Relaxed surfaces of HfTi2O6 (Pbcn)

Miller indices refer to the conventional cell with roughly a = 14.2 Å, b = 5.4 Å, c = 5.0 Å. A slab's termination, or an adsorbate's site, needn't be the most stable one. Unless it was free, the lattice is the bulk crystal's, which may come from another functional.

A (110) slab (12 Hf, 72 O and 24 Ti atoms), relaxed in r2SCAN:
108
Lattice="4.9805 0 0 0 15.1784 0 0 0 29.9031" pbc="T T F"
O 0.082 7.032 7.526
O 2.408 14.621 7.526
O 1.686 1.98 8.23
O 0.804 9.57 8.23
O 2.509 4.78 8.326
O 4.962 12.37 8.326
Ti 3.086 0.883 8.366
Ti 4.385 8.472 8.366
Hf 1.285 6.22 8.903
Hf 1.205 13.809 8.903
O 4.75 0.069 9.169
O 4.164 2.529 9.2
O 2.721 7.658 9.169
O 3.306 10.118 9.2
Ti 3.282 4.082 9.781
Ti 4.189 11.671 9.781
Ti 0.799 1.772 9.892
Ti 1.691 9.362 9.892
O 2.297 0.337 9.983
O 4.781 5.319 9.984
O 0.193 7.926 9.983
O 2.69 12.908 9.984
O 1.692 3.249 10.562
O 0.799 10.838 10.562
O 2.308 5.645 10.802
O 0.182 13.234 10.802
Hf 3.672 7.171 11.346
Hf 3.799 14.76 11.346
O 0.324 0.935 11.593
O 2.166 8.524 11.593
O 4.205 3.665 11.753
Ti 0.842 4.695 11.767
O 3.266 11.254 11.753
Ti 1.648 12.284 11.767
O 0.296 6.334 12.415
O 2.195 13.923 12.415
O 2.831 1.224 12.502
O 4.639 8.813 12.502
O 1.754 3.876 13.147
O 0.737 11.465 13.147
Ti 3.422 2.819 13.202
Ti 4.049 10.409 13.202
O 2.804 6.685 13.285
O 4.667 14.274 13.285
Hf 1.243 0.443 13.567
Hf 1.248 8.032 13.567
O 4.879 1.956 14.149
O 2.592 9.546 14.149
O 4.27 4.36 14.369
O 3.2 11.949 14.369
O 2.387 2.235 14.903
Ti 3.432 5.94 14.867
O 0.104 9.824 14.903
Ti 4.039 13.53 14.867
Ti 0.941 3.52 15.036
O 4.877 7.226 15
Ti 1.549 11.109 15.036
O 2.594 14.815 15
O 1.78 5.1 15.534
O 0.71 12.689 15.534
O 2.389 7.504 15.754
O 0.102 15.093 15.754
Hf 3.738 1.428 16.336
Hf 3.733 9.017 16.336
O 0.314 2.776 16.619
O 2.177 10.365 16.619
Ti 0.932 6.641 16.701
Ti 1.558 14.23 16.701
O 4.244 5.585 16.756
O 3.227 13.174 16.756
O 2.149 0.648 17.401
O 0.341 8.237 17.401
O 2.786 3.127 17.488
O 4.685 10.716 17.488
Ti 3.332 4.765 18.136
O 1.714 5.796 18.15
Ti 4.138 12.355 18.136
O 0.776 13.385 18.15
O 4.656 0.936 18.31
O 2.814 8.525 18.31
Hf 1.182 2.29 18.557
Hf 1.309 9.879 18.557
O 4.798 3.816 19.102
O 2.672 11.405 19.102
O 4.182 6.211 19.341
O 3.289 13.8 19.341
O 2.683 1.534 19.92
O 2.29 4.141 19.919
O 4.787 9.124 19.92
O 0.2 11.73 19.919
Ti 4.182 0.099 20.011
Ti 3.289 7.688 20.011
Ti 0.792 5.378 20.122
Ti 1.698 12.967 20.122
O 0.23 1.802 20.734
O 1.674 6.932 20.703
O 2.26 9.391 20.734
O 0.816 14.521 20.703
Hf 3.776 3.24 21
Hf 3.695 10.829 21
Ti 1.895 0.988 21.537
Ti 0.596 8.578 21.537
O 0.018 4.68 21.577
O 2.472 12.269 21.577
O 4.176 7.48 21.673
O 3.295 15.069 21.673
O 2.572 2.429 22.377
O 4.899 10.018 22.377

A (110) slab (12 Hf, 72 O and 24 Ti atoms), relaxed in r2SCAN:
108
Lattice="4.9805 0 0 0 15.1784 0 0 0 30.1007" pbc="T T F"
O 4.587 6.083 7.393
O 2.884 13.672 7.393
O 1.578 1.344 7.802
O 0.912 8.934 7.802
O 2.515 3.72 8.2
Ti 0.672 7.243 8.231
O 4.956 11.309 8.2
Ti 1.818 14.832 8.231
Hf 3.644 5.111 8.887
Hf 3.826 12.7 8.887
O 2.11 6.464 9.04
O 0.38 14.053 9.04
Ti 1.261 2.723 9.068
Ti 1.229 10.312 9.068
O 4.464 1.817 9.303
O 3.007 9.407 9.303
O 0.38 4.382 9.731
O 2.111 11.971 9.731
O 4.707 7.025 9.9
O 2.764 14.614 9.9
O 1.988 2.027 10.6
O 0.502 9.616 10.6
Ti 3.704 1.086 10.661
Ti 3.767 8.676 10.661
O 2.88 4.788 10.911
O 4.59 12.377 10.911
Hf 1.228 5.975 11.016
Hf 1.262 13.564 11.016
O 0.163 0.058 11.521
O 2.327 7.647 11.521
O 4.426 2.463 11.926
O 3.044 10.052 11.926
O 2.626 0.398 12.484
Ti 1.123 1.535 12.542
Ti 3.538 3.991 12.487
O 0.068 5.227 12.518
O 4.845 7.988 12.484
Ti 1.367 9.124 12.542
Ti 3.933 11.58 12.487
O 2.423 12.816 12.518
O 1.896 3.165 13.098
O 0.594 10.754 13.098
O 2.565 5.576 13.432
O 4.906 13.165 13.432
Hf 3.737 7.168 13.977
Hf 3.733 14.757 13.977
O 0.399 0.835 14.108
O 2.091 8.425 14.108
Ti 1.052 4.725 14.27
Ti 1.438 12.314 14.27
O 4.369 3.669 14.369
O 3.102 11.259 14.369
O 0.39 6.336 14.943
O 2.1 13.925 14.943
O 2.88 1.254 15.158
O 4.591 8.843 15.158
O 1.878 3.92 15.732
O 0.612 11.509 15.732
Ti 3.542 2.864 15.831
Ti 3.929 10.453 15.831
O 2.889 6.754 15.992
O 4.582 14.343 15.992
Hf 1.247 0.421 16.124
Hf 1.243 8.01 16.124
O 0.074 2.013 16.669
O 2.416 9.602 16.669
O 4.386 4.424 17.002
O 3.085 12.013 17.002
O 2.558 2.362 17.582
Ti 1.047 3.598 17.614
Ti 3.614 6.054 17.558
O 0.136 7.191 17.617
O 4.913 9.952 17.582
Ti 1.443 11.187 17.614
Ti 3.857 13.643 17.558
O 2.355 14.78 17.617
O 1.936 5.127 18.174
O 0.554 12.716 18.174
O 2.654 7.531 18.58
O 4.817 15.12 18.58
Hf 3.718 1.614 19.085
Hf 3.752 9.203 19.085
O 0.39 2.801 19.189
O 2.1 10.39 19.189
Ti 1.214 6.503 19.44
Ti 1.277 14.092 19.44
O 4.479 5.562 19.5
O 2.992 13.151 19.5
O 2.217 0.564 20.2
O 0.274 8.153 20.2
O 2.87 3.207 20.369
O 4.601 10.796 20.369
O 1.974 5.772 20.798
O 0.517 13.361 20.798
Ti 3.752 4.866 21.032
Ti 3.719 12.455 21.032
O 4.6 1.125 21.061
O 2.87 8.715 21.061
Hf 1.154 2.479 21.214
Hf 1.336 10.068 21.214
Ti 3.163 0.346 21.87
O 0.024 3.869 21.901
Ti 4.308 7.935 21.87
O 2.466 11.458 21.901
O 4.068 6.245 22.298
O 3.402 13.834 22.298
O 2.097 1.507 22.708
O 0.394 9.096 22.708

A (010) slab (8 Hf, 48 O and 16 Ti atoms), relaxed in r2SCAN:
72
Lattice="4.9805 0 0 0 14.2119 0 0 0 24.8735" pbc="T T F"
O 2.507 1.258 7.529
O 4.964 12.954 7.529
O 4.65 3.487 7.629
O 2.549 5.84 7.578
O 4.922 8.372 7.578
O 2.821 10.725 7.629
Ti 1.157 2.349 8.157
Ti 1.333 11.863 8.157
Hf 1.245 7.106 8.487
Hf 3.735 0 8.602
Ti 3.55 4.643 8.555
Ti 3.92 9.569 8.555
O 1.987 3.618 9.114
O 0.503 10.594 9.114
O 0.337 1.14 9.235
O 2.153 13.072 9.235
O 4.903 5.817 9.284
O 2.568 8.395 9.284
O 2.4 5.904 10.181
O 0.09 8.308 10.181
O 2.816 1.128 10.285
O 4.654 13.084 10.285
O 4.363 3.665 10.383
O 3.107 10.547 10.383
Ti 1.001 4.715 10.738
Ti 1.489 9.497 10.738
Hf 1.245 0 11.026
Hf 3.735 7.106 11.221
Ti 3.484 2.434 11.427
Ti 3.987 11.778 11.427
O 1.829 3.431 11.783
O 0.661 10.781 11.783
O 0.33 5.956 11.934
O 2.16 8.255 11.934
O 4.919 1.261 12.012
O 2.551 12.951 12.012
O 2.429 1.261 12.861
O 2.82 5.956 12.94
O 4.65 8.255 12.94
O 0.061 12.951 12.861
O 4.319 3.431 13.091
O 3.151 10.781 13.091
Ti 0.993 2.434 13.447
Ti 1.497 11.778 13.447
Hf 1.245 7.106 13.653
Hf 3.735 0 13.847
Ti 3.491 4.715 14.135
Ti 3.979 9.497 14.135
O 1.873 3.665 14.491
O 0.617 10.547 14.491
O 0.326 1.128 14.589
O 2.164 13.084 14.589
O 4.89 5.904 14.692
O 2.581 8.308 14.692
O 2.828 1.14 15.638
O 2.413 5.817 15.589
O 0.077 8.395 15.589
O 4.643 13.072 15.638
O 4.477 3.618 15.759
O 2.994 10.594 15.759
Hf 1.245 0 16.271
Ti 1.06 4.643 16.318
Ti 1.43 9.569 16.318
Hf 3.735 7.106 16.386
Ti 3.647 2.349 16.717
Ti 3.823 11.863 16.717
O 2.159 3.487 17.244
O 0.331 10.725 17.244
O 0.017 1.258 17.345
O 0.059 5.84 17.296
O 2.431 8.372 17.296
O 2.474 12.954 17.345

A (311) slab (16 Hf, 96 O and 32 Ti atoms), relaxed in r2SCAN:
144
Lattice="7.2944 0 0 2.9073 17.9207 0 0 0 26.4755" pbc="T T F"
O 7.121 0.342 7.534
O 1.937 2.352 7.74
O 6.469 11.952 7.678
O 7.281 17.243 7.922
O 7.399 5.087 8.14
O 3.759 8.025 8.15
O 3.354 10.984 8.112
O 7.667 14.404 8.061
O 2.862 5.327 8.177
O 4.956 14.257 8.362
Ti 1.442 0.789 8.5
O 5.191 2.184 8.472
Ti 6.47 15.662 8.491
O 4.65 16.72 8.543
Ti 5.731 0.296 8.649
Hf 8.029 12.514 8.738
O 8.404 7.825 8.752
Ti 2.682 9.428 8.766
Hf 4.889 12.179 8.814
Hf 3.355 3.226 9.039
Ti 4.254 6.454 8.974
O 8.205 10.322 9.005
Hf 6.712 3.441 9.076
O 5.031 4.613 9.149
Ti 1.334 5.927 9.083
Ti 3.513 15.288 9.114
O 2.65 13.531 9.264
Ti 6.93 8.91 9.398
O 9.323 16.44 9.569
O 5.842 7.336 9.721
O 5.527 10.176 9.651
O 2.885 1.308 9.76
O 7.452 1.371 9.755
O 1.581 4.004 9.975
O 6.633 12.824 10.096
O 6.6 15.892 10.33
O 3.094 6.577 10.376
O 3.003 9.595 10.571
O 5.248 0.4 10.731
O 4.252 12.107 10.886
O 3.934 15.058 10.889
O 7.737 5.961 10.979
O 6.648 3.341 11.097
O 3.97 3.133 11.155
O 7.248 8.84 11.2
O 8.855 12.008 11.228
Ti 2.955 13.33 11.323
Ti 8.4 16.39 11.263
Hf 4.857 10.182 11.608
O 8.499 14.477 11.554
O 4.689 17.79 11.555
Hf 3.501 1.142 11.703
Ti 6.452 7.007 11.678
Ti 1.112 4.12 11.847
Ti 7.221 13.094 11.847
Ti 5.314 16.106 11.795
Hf 7.234 1.076 11.858
Hf 8.792 10.071 11.946
O 5.1 5.688 11.986
O 1.583 2.38 12.114
Ti 3.39 6.844 12.196
O 4.769 8.173 12.155
Ti 5.235 3.848 12.303
O 6.565 11.193 12.266
O 5.862 14.174 12.49
O 9.649 17.053 12.46
O 2.058 8.049 12.593
O 6.944 16.886 12.567
O 2.412 5.161 12.71
O 5.513 1.862 12.852
O 3.293 10.602 12.967
O 3.166 13.584 13.162
O 7.036 4.337 13.313
O 6.909 7.318 13.508
O 4.689 16.058 13.624
O 7.789 12.76 13.766
O 3.258 1.034 13.908
O 8.144 9.871 13.883
O 0.553 0.867 14.016
O 4.339 3.747 13.985
O 3.637 6.727 14.21
Ti 4.967 14.073 14.173
O 5.433 9.747 14.32
Ti 6.811 11.077 14.28
O 8.619 15.541 14.362
Hf 1.41 7.85 14.53
O 5.102 12.233 14.489
Ti 2.981 4.827 14.629
Ti 9.089 13.801 14.628
Hf 2.967 16.845 14.617
Ti 4.888 1.815 14.681
Ti 3.749 10.913 14.798
Hf 6.701 16.779 14.772
O 5.513 0.13 14.92
O 1.702 3.443 14.922
Hf 5.345 7.739 14.868
Ti 1.802 1.531 15.212
Ti 7.247 4.59 15.153
O 1.347 5.912 15.248
O 2.953 9.081 15.275
O 6.232 14.788 15.32
O 3.554 14.58 15.378
O 2.465 11.96 15.497
O 6.267 2.863 15.587
O 5.949 5.814 15.59
O 4.954 17.52 15.745
O 7.199 8.326 15.905
O 3.602 2.028 16.145
O 7.108 11.344 16.1
O 3.569 5.096 16.379
O 8.62 13.917 16.5
O 2.75 16.55 16.721
O 7.317 16.612 16.716
O 4.675 7.745 16.825
O 4.36 10.585 16.754
O 0.879 1.48 16.907
Ti 3.271 9.011 17.078
O 7.551 4.39 17.212
O 5.171 13.308 17.326
Ti 6.689 2.633 17.362
Ti 8.868 11.993 17.393
Hf 3.49 14.48 17.4
Hf 6.846 14.695 17.437
O 1.997 7.599 17.47
Ti 5.948 11.467 17.502
Hf 2.172 5.407 17.738
Hf 5.313 5.742 17.662
Ti 7.519 8.493 17.709
O 1.798 10.095 17.724
Ti 4.47 17.624 17.827
O 5.551 1.201 17.932
Ti 3.732 2.259 17.985
O 5.011 15.737 18.004
Ti 8.76 17.132 17.976
O 5.246 3.664 18.113
O 6.442 9.896 18.326
O 7.34 12.594 18.298
O 2.802 12.834 18.335
O 2.535 3.517 18.414
O 6.848 6.936 18.364
O 2.92 0.678 18.553
O 8.265 15.569 18.735
O 3.733 5.969 18.798
O 3.081 17.579 18.941
